Relaxed crystal structures

BCN (Cc), relaxed in HSE06:
{"group": "Cc", "cell": {"a": 8.565, "b": 14.923, "c": 4.294, "beta": 109.37}, "sites": [["C", "4a", -0.0007, 0.0398, -0.0082], ["C", "4a", -0.0007, 0.042, 0.3263], ["C", "4a", 0, 0.1235, 0.5], ["C", "4a", -0.0001, 0.1215, 0.8254], ["B", "4a", 0.0014, 0.2078, 0.011], ["N", "4a", 0.0013, 0.2057, 0.3474], ["B", "4a", 0.0029, 0.2903, 0.5175], ["N", "4a", 0.003, 0.2916, 0.8502], ["B", "4a", 0.0044, 0.3753, 0.0172], ["N", "4a", 0.0043, 0.3738, 0.3507], ["B", "4a", 0.0049, 0.4577, 0.5174], ["N", "4a", 0.005, 0.4586, 0.8511]]}

B3C2N3 (Cm), no spin, relaxed in HSE06:
{"group": "Cm", "cell": {"a": 8.588, "b": 14.936, "c": 4.303, "beta": 109.43}, "sites": [["C", "2a", 0, 0, -0.003], ["C", "2a", 0, 0, 0.3351], ["C", "4b", 0.0003, 0.0813, 0.507], ["C", "4b", 0.0002, 0.0809, 0.8338], ["B", "4b", 0.0012, 0.1668, 0.0191], ["N", "4b", 0.0012, 0.1639, 0.3546], ["B", "4b", 0.0026, 0.2485, 0.5249], ["N", "4b", 0.0026, 0.2503, 0.8574], ["B", "4b", 0.0041, 0.3336, 0.0247], ["N", "4b", 0.0041, 0.3321, 0.3582], ["B", "4b", 0.0054, 0.4163, 0.5254], ["N", "4b", 0.0055, 0.4166, 0.859], ["B", "2a", 0.0057, 0.5, 0.0258], ["N", "2a", 0.0057, 0.5, 0.3593]]}

B25C6N25 (Cm), relaxed in HSE06:
{"group": "Cm", "cell": {"a": 8.611, "b": 34.9, "c": 4.314, "beta": 109.48}, "sites": [["C", "2a", 0, 0, -0.003], ["C", "2a", 0, 0, 0.3349], ["C", "4b", 0.0001, 0.0348, 0.5069], ["C", "4b", 0.0001, 0.0346, 0.8334], ["B", "4b", 0.0005, 0.0713, 0.0186], ["N", "4b", 0.0005, 0.0701, 0.354], ["B", "4b", 0.0011, 0.1063, 0.5239], ["N", "4b", 0.0011, 0.1071, 0.8562], ["B", "4b", 0.0017, 0.1427, 0.023], ["N", "4b", 0.0017, 0.142, 0.3563], ["B", "4b", 0.0024, 0.178, 0.5232], ["N", "4b", 0.0024, 0.1783, 0.8566], ["B", "4b", 0.0031, 0.214, 0.0237], ["N", "4b", 0.003, 0.2138, 0.3571], ["B", "4b", 0.0037, 0.2496, 0.5241], ["N", "4b", 0.0037, 0.2497, 0.8575], ["B", "4b", 0.0045, 0.2855, 0.0246], ["N", "4b", 0.0045, 0.2854, 0.3581], ["B", "4b", 0.0054, 0.3212, 0.5253], ["N", "4b", 0.0054, 0.3212, 0.8587], ["B", "4b", 0.0064, 0.357, 0.026], ["N", "4b", 0.0064, 0.3569, 0.3595], ["B", "4b", 0.0075, 0.3928, 0.5268], ["N", "4b", 0.0075, 0.3927, 0.8603], ["B", "4b", 0.0085, 0.4285, 0.0276], ["N", "4b", 0.0086, 0.4285, 0.3611], ["B", "4b", 0.0095, 0.4643, 0.5284], ["N", "4b", 0.0095, 0.4642, 0.8618], ["B", "2a", 0.0097, 0.5, 0.0286], ["N", "2a", 0.0097, 0.5, 0.362]]}

B25C6N25 (P1), relaxed in HSE06:
{"group": "P1", "cell": {"a": 5.031, "b": 34.9, "c": 4.314, "alpha": 90, "beta": 106.84, "gamma": 121.15}, "sites": [["C", "1a", 0, 0, 0.997], ["C", "1a", 0, 0, 0.3353], ["C", "1a", -0.0012, 0.0347, 0.5066], ["C", "1a", 0.0019, 0.9654, 0.5076], ["C", "1a", -0.0012, 0.0345, 0.8332], ["C", "1a", 0.0016, 0.9655, 0.8342], ["B", "1a", -0.0027, 0.0711, 0.0176], ["B", "1a", 0.0049, 0.929, 0.0202], ["B", "1a", -0.0029, 0.106, 0.5224], ["B", "1a", 0.0076, 0.8943, 0.526], ["B", "1a", -0.0032, 0.1424, 0.0209], ["B", "1a", 0.0096, 0.8581, 0.0253], ["B", "1a", -0.0028, 0.1777, 0.5207], ["B", "1a", 0.0113, 0.8229, 0.5255], ["B", "1a", -0.0024, 0.2138, 0.0209], ["B", "1a", 0.0125, 0.787, 0.0259], ["B", "1a", -0.0013, 0.2495, 0.5212], ["B", "1a", 0.0131, 0.7514, 0.5261], ["B", "1a", 0, 0.2854, 0.0216], ["B", "1a", 0.0133, 0.7156, 0.0262], ["B", "1a", 0.0015, 0.3213, 0.5222], ["B", "1a", 0.0132, 0.6798, 0.5261], ["B", "1a", 0.0033, 0.3572, 0.0227], ["B", "1a", 0.013, 0.644, 0.026], ["B", "1a", 0.005, 0.3931, 0.5233], ["B", "1a", 0.0125, 0.6082, 0.5259], ["B", "1a", 0.0068, 0.429, 0.0239], ["B", "1a", 0.0117, 0.5724, 0.0256], ["B", "1a", 0.0083, 0.4649, 0.5245], ["B", "1a", 0.0108, 0.5366, 0.5253], ["B", "1a", 0.0097, 0.5007, 0.0249], ["N", "1a", -0.0017, 0.07, 0.3533], ["N", "1a", 0.0038, 0.9302, 0.3552], ["N", "1a", -0.0023, 0.1069, 0.8549], ["N", "1a", 0.0068, 0.8935, 0.858], ["N", "1a", -0.0028, 0.1418, 0.3543], ["N", "1a", 0.0092, 0.8587, 0.3584], ["N", "1a", -0.0031, 0.178, 0.8541], ["N", "1a", 0.0114, 0.8226, 0.859], ["N", "1a", -0.0024, 0.2136, 0.3544], ["N", "1a", 0.0125, 0.7872, 0.3594], ["N", "1a", -0.0014, 0.2496, 0.8546], ["N", "1a", 0.0131, 0.7513, 0.8596], ["N", "1a", -0.0001, 0.2854, 0.3551], ["N", "1a", 0.0133, 0.7156, 0.3597], ["N", "1a", 0.0015, 0.3213, 0.8556], ["N", "1a", 0.0132, 0.6798, 0.8596], ["N", "1a", 0.0032, 0.3572, 0.3562], ["N", "1a", 0.0129, 0.644, 0.3595], ["N", "1a", 0.005, 0.3931, 0.8568], ["N", "1a", 0.0124, 0.6082, 0.8594], ["N", "1a", 0.0067, 0.429, 0.3574], ["N", "1a", 0.0117, 0.5724, 0.3591], ["N", "1a", 0.0083, 0.4649, 0.858], ["N", "1a", 0.0108, 0.5366, 0.8588], ["N", "1a", 0.0097, 0.5007, 0.3584]]}

Al2SiCN2 (Cmc21), relaxed in HSE06:
{"group": "Cmc2_1", "cell": {"a": 3.089, "b": 16.056, "c": 5.012}, "sites": [["Al", "4a", 0, 0.112, 0], ["Al", "4a", 0, 0.4432, 0.0068], ["Si", "4a", 0, 0.7778, -0.0121], ["N", "4a", 0, 0.1138, 0.3853], ["N", "4a", 0, 0.4463, 0.3852], ["C", "4a", 0, 0.7728, 0.3592]]}

B25C6N25 (P-6m2), relaxed in HSE06:
{"group": "P-6m2", "cell": {"a": 2.49, "c": 112.605}, "sites": [["C", "1a", 0, 0, 0], ["C", "1e", "2/3", "1/3", 0], ["C", "2g", 0, 0, 0.0349], ["C", "2h", "1/3", "2/3", 0.0349], ["B", "2g", 0, 0, 0.0709], ["N", "2i", "2/3", "1/3", 0.0709], ["N", "2g", 0, 0, 0.1067], ["B", "2i", "2/3", "1/3", 0.1067], ["B", "2g", 0, 0, 0.1425], ["N", "2i", "2/3", "1/3", 0.1425], ["N", "2g", 0, 0, 0.1783], ["B", "2i", "2/3", "1/3", 0.1783], ["B", "2g", 0, 0, 0.2142], ["N", "2i", "2/3", "1/3", 0.2142], ["N", "2g", 0, 0, 0.2501], ["B", "2i", "2/3", "1/3", 0.2501], ["B", "2g", 0, 0, 0.286], ["N", "2i", "2/3", "1/3", 0.286], ["N", "2g", 0, 0, 0.3219], ["B", "2i", "2/3", "1/3", 0.3219], ["B", "2g", 0, 0, 0.3577], ["N", "2i", "2/3", "1/3", 0.3577], ["N", "2g", 0, 0, 0.3934], ["B", "2i", "2/3", "1/3", 0.3934], ["B", "2g", 0, 0, 0.429], ["N", "2i", "2/3", "1/3", 0.429], ["N", "2g", 0, 0, 0.4646], ["B", "2i", "2/3", "1/3", 0.4646], ["B", "1b", 0, 0, 0.5], ["N", "1f", "2/3", "1/3", 0.5]]}

B25C6N25 (Pm), relaxed in HSE06:
{"group": "Pm", "cell": {"a": 28.94, "b": 2.489, "c": 8.644, "beta": 76.61}, "sites": [["C", "1a", 0, 0, 0], ["C", "1b", 0.0227, 0.5, 0.0125], ["C", "1b", 0.0698, 0.5, 0.0385], ["C", "1a", 0.0926, 0, 0.0511], ["C", "1a", 0.1398, 0, 0.0771], ["C", "1b", 0.1625, 0.5, 0.0895], ["B", "1b", 0.2131, 0.5, 0.1163], ["N", "1a", 0.2372, 0, 0.1288], ["B", "1a", 0.2847, 0, 0.1528], ["N", "1b", 0.3088, 0.5, 0.1646], ["B", "1b", 0.3563, 0.5, 0.1876], ["N", "1a", 0.3804, 0, 0.199], ["B", "1a", 0.4281, 0, 0.2212], ["N", "1b", 0.4522, 0.5, 0.2322], ["B", "1b", 0.4999, 0.5, 0.254], ["N", "1a", 0.5241, 0, 0.2648], ["B", "1a", 0.5718, 0, 0.2864], ["N", "1b", 0.5959, 0.5, 0.2971], ["B", "1b", 0.6436, 0.5, 0.319], ["N", "1a", 0.6678, 0, 0.3299], ["B", "1a", 0.7154, 0, 0.3525], ["N", "1b", 0.7395, 0.5, 0.3638], ["B", "1b", 0.787, 0.5, 0.3878], ["N", "1a", 0.811, 0, 0.3998], ["B", "1a", 0.8583, 0, 0.4261], ["N", "1b", 0.8821, 0.5, 0.4392], ["B", "1b", 0.9293, 0.5, 0.468], ["N", "1a", 0.9528, 0, 0.4826], ["B", "1a", 0.0002, 0, 0.5109], ["N", "1b", 0.0235, 0.5, 0.5258], ["B", "1b", 0.0712, 0.5, 0.5518], ["N", "1a", 0.0946, 0, 0.5655], ["B", "1a", 0.1424, 0, 0.5894], ["N", "1b", 0.1661, 0.5, 0.6015], ["B", "1b", 0.2138, 0.5, 0.625], ["N", "1a", 0.2378, 0, 0.6359], ["B", "1a", 0.2855, 0, 0.6586], ["N", "1b", 0.3095, 0.5, 0.6694], ["B", "1b", 0.3572, 0.5, 0.6912], ["N", "1a", 0.3814, 0, 0.7019], ["B", "1a", 0.4291, 0, 0.7234], ["N", "1b", 0.4532, 0.5, 0.7341], ["B", "1b", 0.501, 0.5, 0.7557], ["N", "1a", 0.5251, 0, 0.7664], ["B", "1a", 0.5728, 0, 0.7882], ["N", "1b", 0.5969, 0.5, 0.7991], ["B", "1b", 0.6446, 0.5, 0.8214], ["N", "1a", 0.6687, 0, 0.8325], ["B", "1a", 0.7163, 0, 0.8552], ["N", "1b", 0.7404, 0.5, 0.8666], ["B", "1b", 0.7878, 0.5, 0.89], ["N", "1a", 0.8119, 0, 0.9017], ["B", "1a", 0.8592, 0, 0.9256], ["N", "1b", 0.8834, 0.5, 0.9379], ["B", "1b", 0.9304, 0.5, 0.9624], ["N", "1a", 0.9545, 0, 0.9753]]}
